Relaxed point defects in Li3MgAl7ZnTe8Sb4 (P1)

Each is one defect in a periodic cell, named by the atoms that it adds and removes. Nearby atoms may have rearranged, and its site needn't be the most stable one. Unless it was free, the lattice is the bulk crystal's, which may come from another functional.

Mg in place of one Li atom (Al28Li11Mg5Sb16Te32Zn4, charge +1), relaxed in r2SCAN+rVV10:
96
Lattice="0.0015 -0.0071 14.3461 6.4573 -11.4942 -7.1667 17.2469 -0.0061 0.0018" pbc="T T T"
Te 6.455 -10.172 -4.506
Te 15.081 -10.176 -4.499
Te 19.382 -10.151 -4.453
Te 10.754 -10.147 -4.455
Al 8.561 -8.866 -3.762
Al 17.195 -8.859 -3.767
Zn 12.963 -8.796 -3.715
Zn 21.591 -8.798 -3.708
Te 8.536 -8.804 -1.096
Te 12.976 -8.837 -1.059
Te 17.177 -8.803 -1.099
Te 21.614 -8.84 -1.055
Sb 6.432 -5.088 -1.128
Sb 10.777 -5.092 -1.128
Sb 15.056 -5.082 -1.136
Sb 19.406 -5.082 -1.133
Al 4.278 -6.373 -0.171
Al 12.926 -6.371 -0.178
Al 8.606 -6.32 -0.196
Al 17.235 -6.309 -0.214
Li 15.078 -10.188 -0.059
Mg 10.762 -10.113 -0.06
Mg 19.4 -10.115 -0.063
Al 6.428 -2.661 -0.07
Al 10.781 -2.664 -0.078
Al 2.096 -2.645 -0.075
Al 15.116 -2.648 -0.074
Li 6.449 -10.203 -0.019
Sb 4.292 -6.387 2.484
Sb 8.596 -6.364 2.48
Sb 12.924 -6.383 2.478
Sb 17.217 -6.365 2.468
Te 2.114 -2.623 2.531
Te 6.463 -2.577 2.531
Te 10.739 -2.615 2.522
Te 15.085 -2.593 2.533
Te 15.082 -10.12 2.642
Te 6.459 -10.173 2.667
Te 19.388 -10.159 2.709
Te 10.749 -10.143 2.706
Al 6.42 -5.081 3.331
Al 10.78 -5.11 3.335
Al 15.049 -5.082 3.346
Al 19.407 -5.113 3.348
Al 8.558 -8.854 3.413
Al 17.247 -8.836 3.435
Li 4.266 -1.29 3.442
Li 12.899 -1.293 3.44
Zn 12.923 -8.772 3.482
Zn 21.6 -8.795 3.469
Li 8.622 -1.258 3.499
Li 17.243 -1.265 3.488
Sb 6.427 -5.089 6.033
Sb 10.781 -5.097 6.034
Sb 15.058 -5.087 6.037
Sb 19.404 -5.092 6.04
Te 8.54 -8.81 6.078
Te 12.98 -8.844 6.124
Te 17.174 -8.818 6.086
Te 21.615 -8.845 6.12
Te 4.282 -1.324 6.211
Te 8.606 -1.312 6.249
Te 12.922 -1.326 6.21
Te 17.229 -1.32 6.222
Al 4.283 -6.373 6.997
Al 12.924 -6.368 6.995
Al 8.604 -6.317 6.954
Al 17.232 -6.31 6.968
Al 10.745 -2.651 7.041
Al 6.462 -2.645 7.048
Mg 10.761 -10.114 7.127
Mg 19.409 -10.12 7.13
Al 2.095 -2.65 7.091
Al 15.112 -2.65 7.093
Li 6.452 -10.208 7.154
Li 15.074 -10.188 7.164
Sb 8.597 -6.371 9.637
Sb 17.223 -6.377 9.646
Sb 4.283 -6.391 9.654
Sb 12.928 -6.395 9.651
Te 10.818 -2.651 9.685
Te 2.11 -2.624 9.697
Te 6.381 -2.612 9.693
Te 15.09 -2.602 9.702
Al 10.782 -5.166 10.536
Al 6.419 -5.136 10.534
Al 15.056 -5.093 10.516
Al 19.399 -5.114 10.522
Li 4.215 -1.258 10.641
Mg 8.618 -1.27 10.626
Li 12.941 -1.279 10.634
Li 17.242 -1.265 10.662
Te 4.286 -1.325 13.391
Te 8.607 -1.327 13.431
Te 12.928 -1.331 13.389
Te 17.232 -1.327 13.397

Li in place of one Mg atom (Al28Li13Mg3Sb16Te32Zn4, charge -1), relaxed in r2SCAN+rVV10:
96
Lattice="0.0015 -0.0071 14.3461 6.4573 -11.4942 -7.1667 17.2469 -0.0061 0.0018" pbc="T T T"
Te 6.458 -10.159 -4.511
Te 15.073 -10.161 -4.51
Te 10.749 -10.132 -4.477
Te 19.375 -10.14 -4.46
Al 17.179 -8.858 -3.764
Al 8.567 -8.85 -3.719
Zn 21.595 -8.789 -3.709
Zn 12.959 -8.784 -3.647
Te 8.607 -8.817 -1.089
Te 17.156 -8.805 -1.095
Te 21.605 -8.837 -1.051
Sb 6.433 -5.079 -1.139
Sb 10.777 -5.085 -1.136
Sb 15.043 -5.082 -1.137
Sb 19.4 -5.083 -1.141
Te 12.905 -8.856 -1.035
Al 4.291 -6.358 -0.178
Al 12.907 -6.412 -0.199
Al 8.605 -6.348 -0.232
Al 17.224 -6.307 -0.213
Mg 19.387 -10.112 -0.059
Al 10.72 -2.653 -0.085
Al 2.107 -2.64 -0.08
Al 6.471 -2.643 -0.079
Al 15.101 -2.644 -0.084
Li 6.492 -10.166 -0.038
Li 15.02 -10.171 -0.04
Li 10.754 -10.137 -0.047
Sb 4.294 -6.378 2.482
Sb 8.596 -6.379 2.46
Sb 12.915 -6.399 2.469
Sb 17.219 -6.365 2.473
Te 2.12 -2.605 2.528
Te 6.449 -2.584 2.531
Te 10.737 -2.616 2.524
Te 15.083 -2.588 2.528
Te 6.461 -10.161 2.661
Te 10.75 -10.154 2.667
Te 15.072 -10.163 2.66
Te 19.377 -10.144 2.711
Al 6.435 -5.086 3.338
Al 10.778 -5.117 3.324
Al 15.032 -5.091 3.333
Al 19.404 -5.103 3.343
Al 8.61 -8.881 3.398
Al 17.178 -8.862 3.402
Zn 12.906 -8.816 3.446
Li 12.892 -1.289 3.443
Zn 21.598 -8.793 3.459
Li 4.272 -1.269 3.473
Li 8.614 -1.253 3.487
Li 17.241 -1.252 3.491
Sb 6.431 -5.082 6.035
Sb 10.777 -5.086 6.026
Sb 15.048 -5.084 6.034
Sb 19.398 -5.086 6.036
Te 8.538 -8.799 6.074
Te 12.982 -8.83 6.112
Te 17.165 -8.808 6.075
Te 21.599 -8.838 6.118
Te 4.288 -1.306 6.227
Te 8.592 -1.316 6.228
Te 12.91 -1.331 6.216
Te 17.237 -1.318 6.23
Al 4.288 -6.36 6.995
Al 12.907 -6.37 7.001
Al 8.604 -6.312 6.969
Al 17.229 -6.311 6.965
Li 15.065 -10.2 7.15
Mg 10.765 -10.109 7.109
Mg 19.391 -10.119 7.118
Al 2.148 -2.63 7.074
Al 6.431 -2.63 7.076
Al 10.71 -2.65 7.086
Al 15.111 -2.641 7.088
Li 6.45 -10.194 7.15
Sb 8.597 -6.373 9.649
Sb 17.218 -6.37 9.649
Sb 4.295 -6.384 9.655
Sb 12.914 -6.4 9.657
Te 2.12 -2.614 9.692
Te 6.446 -2.585 9.696
Te 10.738 -2.62 9.696
Te 15.08 -2.589 9.7
Al 6.428 -5.076 10.508
Al 10.779 -5.111 10.517
Al 15.038 -5.088 10.511
Al 19.405 -5.102 10.508
Li 4.267 -1.253 10.61
Li 8.61 -1.257 10.648
Li 12.891 -1.291 10.615
Li 17.245 -1.256 10.652
Te 4.288 -1.332 13.386
Te 8.601 -1.321 13.394
Te 12.911 -1.331 13.389
Te 17.23 -1.323 13.396

Zn in place of one Al atom (Al27Li12Mg4Sb16Te32Zn5, charge -1), relaxed in r2SCAN+rVV10:
96
Lattice="0.0015 -0.0071 14.3461 6.4573 -11.4942 -7.1667 17.2469 -0.0061 0.0018" pbc="T T T"
Te 6.448 -10.168 -4.521
Te 15.076 -10.17 -4.507
Te 10.753 -10.149 -4.472
Te 19.374 -10.148 -4.461
Al 17.183 -8.855 -3.77
Al 8.562 -8.865 -3.715
Zn 12.955 -8.788 -3.709
Zn 21.589 -8.79 -3.708
Te 8.53 -8.815 -1.093
Te 12.981 -8.826 -1.054
Te 17.161 -8.802 -1.101
Te 21.593 -8.832 -1.052
Sb 6.463 -5.105 -1.133
Sb 10.745 -5.103 -1.135
Sb 15.053 -5.084 -1.135
Sb 19.396 -5.088 -1.133
Al 4.314 -6.337 -0.196
Zn 8.609 -6.306 -0.201
Al 12.881 -6.341 -0.196
Al 17.227 -6.303 -0.213
Mg 10.734 -10.089 -0.078
Mg 19.39 -10.112 -0.061
Al 6.472 -2.681 -0.105
Al 10.73 -2.683 -0.107
Al 2.11 -2.64 -0.092
Al 15.1 -2.64 -0.09
Li 6.453 -10.183 -0.028
Li 15.064 -10.2 -0.028
Sb 8.595 -6.369 2.44
Sb 4.296 -6.375 2.47
Sb 12.905 -6.379 2.471
Sb 17.218 -6.362 2.471
Te 2.114 -2.614 2.52
Te 6.453 -2.601 2.515
Te 10.743 -2.627 2.51
Te 15.081 -2.589 2.524
Te 6.459 -10.167 2.668
Te 15.077 -10.175 2.663
Te 10.745 -10.145 2.704
Te 19.373 -10.148 2.708
Al 6.454 -5.103 3.335
Al 10.743 -5.124 3.335
Al 15.031 -5.091 3.33
Al 19.411 -5.113 3.334
Al 17.183 -8.858 3.399
Al 8.565 -8.819 3.411
Zn 12.954 -8.787 3.447
Li 4.278 -1.292 3.438
Li 12.885 -1.297 3.438
Zn 21.59 -8.787 3.451
Li 8.616 -1.272 3.47
Li 17.239 -1.258 3.482
Sb 6.431 -5.084 6.035
Sb 10.772 -5.087 6.033
Sb 15.046 -5.091 6.029
Sb 19.402 -5.087 6.032
Te 8.547 -8.807 6.085
Te 12.978 -8.837 6.108
Te 17.163 -8.807 6.071
Te 21.597 -8.836 6.111
Te 4.296 -1.326 6.211
Te 8.603 -1.322 6.217
Te 12.912 -1.328 6.211
Te 17.22 -1.319 6.224
Al 4.292 -6.361 6.999
Al 12.902 -6.37 6.997
Al 8.603 -6.314 6.987
Al 17.228 -6.309 6.96
Li 6.445 -10.195 7.144
Li 15.066 -10.212 7.145
Mg 10.767 -10.12 7.118
Mg 19.392 -10.121 7.116
Al 6.473 -2.651 7.093
Al 10.725 -2.656 7.09
Al 2.106 -2.637 7.082
Al 15.1 -2.65 7.084
Sb 4.295 -6.385 9.65
Sb 12.905 -6.389 9.648
Sb 17.219 -6.364 9.644
Sb 8.596 -6.381 9.659
Te 2.115 -2.62 9.693
Te 6.452 -2.594 9.699
Te 10.742 -2.624 9.691
Te 15.08 -2.596 9.696
Al 6.425 -5.089 10.542
Al 10.773 -5.112 10.544
Al 15.034 -5.094 10.513
Al 19.409 -5.115 10.518
Li 4.269 -1.284 10.615
Li 12.892 -1.293 10.615
Li 8.616 -1.268 10.656
Li 17.24 -1.26 10.655
Te 4.289 -1.321 13.386
Te 8.605 -1.329 13.396
Te 12.918 -1.322 13.387
Te 17.231 -1.321 13.396

One Li vacancy (Al28Li11Mg4Sb16Te32Zn4, charge -1), relaxed in r2SCAN+rVV10:
95
Lattice="0.0015 -0.0071 14.3461 6.4573 -11.4942 -7.1667 17.2469 -0.0061 0.0018" pbc="T T T"
Te 6.463 -10.166 -4.506
Te 15.083 -10.173 -4.512
Te 19.373 -10.15 -4.488
Te 10.754 -10.146 -4.468
Al 17.193 -8.855 -3.766
Al 8.571 -8.84 -3.772
Zn 12.968 -8.784 -3.716
Zn 21.578 -8.801 -3.71
Sb 10.779 -5.082 -1.153
Sb 15.06 -5.084 -1.152
Te 21.589 -8.854 -1.051
Te 8.545 -8.804 -1.1
Te 12.987 -8.836 -1.057
Te 17.19 -8.813 -1.096
Sb 6.427 -5.091 -1.138
Sb 19.403 -5.095 -1.14
Al 4.286 -6.377 -0.173
Al 12.916 -6.356 -0.19
Al 8.621 -6.301 -0.216
Al 17.221 -6.314 -0.211
Mg 10.776 -10.117 -0.063
Al 2.094 -2.648 -0.093
Al 6.491 -2.643 -0.092
Al 10.784 -2.627 -0.112
Al 15.049 -2.63 -0.103
Li 6.446 -10.206 -0.023
Li 15.084 -10.205 -0.025
Mg 19.392 -10.154 0.023
Sb 4.294 -6.412 2.486
Sb 8.607 -6.372 2.469
Sb 12.922 -6.39 2.474
Sb 17.22 -6.384 2.473
Te 2.122 -2.62 2.519
Te 6.465 -2.598 2.524
Te 10.743 -2.628 2.505
Te 15.08 -2.596 2.517
Te 6.456 -10.185 2.671
Te 10.762 -10.156 2.705
Te 15.096 -10.18 2.665
Te 19.375 -10.292 2.772
Al 6.422 -5.101 3.33
Al 10.789 -5.107 3.345
Al 15.052 -5.087 3.342
Al 19.404 -5.123 3.332
Al 8.564 -8.871 3.397
Al 17.254 -8.898 3.381
Zn 21.533 -8.851 3.442
Zn 12.986 -8.801 3.45
Li 4.277 -1.292 3.441
Li 12.892 -1.293 3.43
Li 8.629 -1.266 3.489
Li 17.239 -1.27 3.489
Sb 6.429 -5.092 6.032
Sb 10.783 -5.075 6.039
Sb 15.057 -5.084 6.038
Sb 19.403 -5.098 6.032
Te 21.602 -8.854 6.11
Te 8.544 -8.811 6.07
Te 12.989 -8.837 6.111
Te 17.185 -8.807 6.063
Te 4.291 -1.336 6.217
Te 8.616 -1.336 6.234
Te 12.917 -1.333 6.189
Te 17.221 -1.339 6.234
Al 4.288 -6.384 6.991
Al 12.915 -6.366 7.002
Al 8.617 -6.31 6.958
Al 17.225 -6.325 6.965
Li 6.448 -10.213 7.144
Li 15.088 -10.207 7.137
Mg 19.391 -10.201 7.075
Mg 10.777 -10.117 7.107
Al 2.097 -2.654 7.091
Al 6.488 -2.65 7.092
Al 15.085 -2.653 7.156
Al 10.751 -2.647 7.157
Sb 8.612 -6.351 9.642
Sb 17.204 -6.365 9.649
Sb 4.291 -6.39 9.652
Sb 12.915 -6.391 9.659
Te 2.105 -2.618 9.701
Te 6.488 -2.591 9.705
Te 10.915 -2.56 9.732
Te 14.927 -2.537 9.733
Al 6.426 -5.092 10.507
Al 19.394 -5.12 10.509
Al 10.792 -5.041 10.483
Al 15.036 -5.025 10.482
Li 4.28 -1.304 10.607
Li 8.704 -1.298 10.624
Li 17.17 -1.31 10.63
Te 12.921 -1.358 13.253
Te 4.293 -1.333 13.383
Te 8.615 -1.333 13.38
Te 17.222 -1.339 13.383
